Relaxed crystal structures

HfPd3 (P63/mmc), relaxed in PBE:
{"group": "P6_3/mmc", "cell": {"a": 5.668, "c": 9.303}, "sites": [["Hf", "2a", 0, 0, 0], ["Hf", "2c", "1/3", "2/3", 0.25], ["Pd", "6g", 0.5, 0, 0], ["Pd", "6h", 0.831, 0.662, 0.25]]}

ScPt3 (P63/mmc), relaxed in PBE:
{"group": "P6_3/mmc", "cell": {"a": 5.658, "c": 9.312}, "sites": [["Sc", "2a", 0, 0, 0], ["Sc", "2c", "1/3", "2/3", 0.25], ["Pt", "6g", 0.5, 0, 0], ["Pt", "6h", 0.8292, 0.6584, 0.25]]}

ScHfPt6 (P63/mmc), relaxed in PBE:
{"group": "P6_3/mmc", "cell": {"a": 5.681, "c": 9.329}, "sites": [["Sc", "2a", 0, 0, 0], ["Hf", "2c", "1/3", "2/3", 0.25], ["Pt", "6g", 0.5, 0, 0], ["Pt", "6h", 0.8295, 0.659, 0.25]]}

ZrPt3 (P63/mmc), relaxed in PBE:
{"group": "P6_3/mmc", "cell": {"a": 5.724, "c": 9.35}, "sites": [["Zr", "2a", 0, 0, 0], ["Zr", "2c", "1/3", "2/3", 0.25], ["Pt", "6g", 0.5, 0, 0], ["Pt", "6h", 0.83, 0.66, 0.25]]}

Sc3Pt5 (P63/mmc), relaxed in PBE:
{"group": "P6_3/mmc", "cell": {"a": 5.938, "c": 8.96}, "sites": [["Pt", "2a", 0, 0, 0], ["Pt", "2c", "1/3", "2/3", 0.25], ["Pt", "6g", 0.5, 0, 0], ["Sc", "6h", 0.8357, 0.6714, 0.25]]}

Sc3Pt5 (Cmmm), relaxed in PBE:
{"group": "Cmmm", "cell": {"a": 8.342, "b": 7.574, "c": 4.312}, "sites": [["Pt", "2a", 0, 0, 0], ["Pt", "4e", 0.25, 0.25, 0], ["Pt", "4j", 0, 0.2839, 0.5], ["Sc", "2b", 0.5, 0, 0], ["Sc", "4h", 0.2121, 0, 0.5]]}

LuPt3 (P63/mmc), relaxed in PBE:
{"group": "P6_3/mmc", "cell": {"a": 5.778, "c": 9.473}, "sites": [["Lu", "2a", 0, 0, 0], ["Lu", "2c", "1/3", "2/3", 0.25], ["Pt", "6g", 0.5, 0, 0], ["Pt", "6h", 0.8262, 0.6524, 0.25]]}

Hf2Pt3Al3 (P63/mmc), relaxed in PBE:
{"group": "P6_3/mmc", "cell": {"a": 5.77, "c": 9.247}, "sites": [["Hf", "2a", 0, 0, 0], ["Hf", "2c", "1/3", "2/3", 0.25], ["Al", "6g", 0.5, 0, 0], ["Pt", "6h", 0.8332, 0.6664, 0.25]]}

Sc3Pt4Al (P63/mmc), relaxed in PBE:
{"group": "P6_3/mmc", "cell": {"a": 7.246, "c": 6.81}, "sites": [["Al", "2a", 0, 0, 0], ["Pt", "2c", "1/3", "2/3", 0.25], ["Sc", "6g", 0.5, 0, 0], ["Pt", "6h", 0.8475, 0.695, 0.25]]}

ScPt (P63/mmc), relaxed in PBE:
{"group": "P6_3/mmc", "cell": {"a": 3.72, "c": 6.782}, "sites": [["Sc", "2a", 0, 0, 0], ["Pt", "2c", "1/3", "2/3", 0.25]]}
